Relaxed structures: Pm-3m CoAl(110) on P63/mmc La(0001)

14 cells of CoAl(110) on 13 of La(0001), with [1-11] along [5-4-10]; the film is strained by +1.9% and −1.1% in the plane and +0.1% along its normal. The learned potential PET-MAD placed the film on the substrate, for up to three pairs of terminations. DFT then relaxed up to 6 Å on each side of the interface, with the rest of the substrate held and the rest of the film rigid, and the same atoms of each slab alone.

The strained slab of Pm-3m CoAl(110) alone (84 Al and 84 Co atoms), relaxed in r2SCAN+rVV10:
168
Lattice="-1.8751 9.7435 0 -15.0011 -6.4957 0 0 0 24" pbc="T T F"
Al -9.254 -3.676 6.93
Al -11.799 -2.517 6.93
Al -14.343 -1.357 6.93
Al -5.102 -1.125 6.93
Al -7.647 0.035 6.93
Al -10.191 1.195 6.93
Al -0.95 1.427 6.93
Al -12.736 2.354 6.93
Al -3.494 2.587 6.93
Al -15.281 3.515 6.93
Al -6.039 3.747 6.93
Al -8.584 4.906 6.931
Al -1.887 6.298 6.93
Al -4.432 7.458 6.93
Co -13.875 -3.793 7.099
Co -7.177 -2.401 7.099
Co -9.723 -1.241 7.099
Co -12.267 -0.081 7.099
Co -3.025 0.151 7.099
Co -14.812 1.079 7.099
Co -5.571 1.311 7.099
Co -8.115 2.47 7.099
Co -10.661 3.631 7.099
Co -1.418 3.862 7.099
Co -13.204 4.79 7.099
Co -3.963 5.023 7.099
Co -6.508 6.183 7.099
Co -2.356 8.734 7.099
Co -14.679 -5.65 9.031
Al -12.603 -4.374 9.002
Al -15.148 -3.214 9.002
Co -10.527 -3.098 9.031
Co -13.071 -1.938 9.031
Al -8.451 -1.822 9.002
Co -15.616 -0.778 9.031
Al -10.995 -0.662 9.002
Co -6.375 -0.546 9.031
Al -1.754 -0.43 9.002
Al -13.54 0.497 9.002
Co -8.919 0.614 9.031
Al -4.299 0.73 9.002
Al -16.085 1.658 9.002
Co -11.464 1.773 9.031
Al -6.843 1.889 9.002
Co -2.223 2.006 9.031
Co -14.009 2.933 9.031
Al -9.388 3.049 9.002
Co -4.767 3.166 9.031
Al -11.933 4.209 9.002
Co -7.312 4.325 9.031
Al -2.691 4.441 9.002
Co -9.857 5.485 9.031
Al -5.236 5.601 9.002
Al -7.781 6.761 9.002
Co -3.16 6.877 9.031
Co -5.705 8.037 9.031
Co -13.875 -3.795 11.008
Al -9.254 -3.679 10.997
Al -11.799 -2.519 10.997
Co -7.178 -2.403 11.008
Al -14.344 -1.359 10.997
Co -9.723 -1.243 11.008
Al -5.102 -1.127 10.997
Co -12.268 -0.083 11.008
Al -7.647 0.033 10.997
Co -3.026 0.149 11.008
Co -14.813 1.077 11.008
Al -10.192 1.193 10.997
Co -5.571 1.309 11.008
Al -0.95 1.425 10.997
Al -12.737 2.353 10.997
Co -8.116 2.469 11.008
Al -3.495 2.585 10.997
Al -15.282 3.513 10.997
Co -10.661 3.629 11.008
Al -6.04 3.745 10.997
Co -1.419 3.861 11.008
Co -13.206 4.789 11.008
Al -8.585 4.905 10.997
Co -3.964 5.021 11.008
Co -6.509 6.181 11.008
Al -1.888 6.297 10.997
Al -4.433 7.457 10.997
Co -2.357 8.733 11.008
Co -14.678 -5.651 12.989
Al -12.604 -4.375 12.999
Al -15.149 -3.216 12.999
Co -10.526 -3.099 12.989
Co -13.071 -1.939 12.989
Al -8.452 -1.824 12.999
Co -15.616 -0.779 12.989
Al -10.997 -0.664 12.999
Co -6.374 -0.547 12.989
Al -1.755 -0.432 12.999
Al -13.541 0.496 12.999
Co -8.919 0.613 12.989
Al -4.3 0.728 12.999
Al -16.086 1.656 12.999
Co -11.464 1.773 12.989
Al -6.845 1.888 12.999
Co -2.222 2.005 12.989
Co -14.009 2.933 12.989
Al -9.389 3.048 12.999
Co -4.767 3.165 12.989
Al -11.934 4.208 12.999
Co -7.312 4.325 12.989
Al -2.692 4.44 12.999
Co -9.857 5.485 12.989
Al -5.237 5.6 12.999
Al -7.782 6.76 12.999
Co -3.16 6.877 12.989
Co -5.704 8.037 12.989
Co -13.876 -3.796 14.948
Co -7.179 -2.404 14.948
Co -9.724 -1.244 14.948
Co -12.269 -0.084 14.948
Co -3.027 0.148 14.948
Co -14.814 1.076 14.948
Co -5.572 1.308 14.948
Co -8.117 2.468 14.948
Co -10.662 3.628 14.948
Co -1.42 3.86 14.948
Co -13.207 4.788 14.948
Co -3.965 5.02 14.948
Co -6.51 6.18 14.948
Co -2.358 8.732 14.948
Al -9.256 -3.68 14.989
Al -11.8 -2.52 14.989
Al -14.345 -1.36 14.989
Al -5.104 -1.128 14.989
Al -7.648 0.032 14.989
Al -10.193 1.192 14.989
Al -0.952 1.424 14.989
Al -12.738 2.352 14.989
Al -3.496 2.584 14.989
Al -15.283 3.512 14.989
Al -6.041 3.744 14.989
Al -8.586 4.904 14.989
Al -1.889 6.296 14.989
Al -4.434 7.456 14.989
Co -14.677 -5.647 16.882
Co -10.525 -3.095 16.882
Co -13.07 -1.935 16.882
Co -15.614 -0.775 16.882
Co -6.373 -0.543 16.882
Co -8.918 0.617 16.882
Co -11.462 1.777 16.882
Co -2.221 2.009 16.882
Co -14.007 2.937 16.882
Co -4.766 3.169 16.882
Co -7.31 4.329 16.882
Co -9.855 5.489 16.882
Co -3.158 6.881 16.882
Co -5.703 8.041 16.882
Al -12.602 -4.37 17.035
Al -15.146 -3.21 17.035
Al -8.45 -1.818 17.035
Al -10.994 -0.658 17.035
Al -1.753 -0.426 17.035
Al -13.539 0.502 17.035
Al -4.298 0.734 17.035
Al -16.084 1.662 17.035
Al -6.842 1.894 17.035
Al -9.387 3.053 17.035
Al -11.932 4.214 17.035
Al -2.69 4.446 17.035
Al -5.235 5.605 17.035
Al -7.78 6.765 17.035
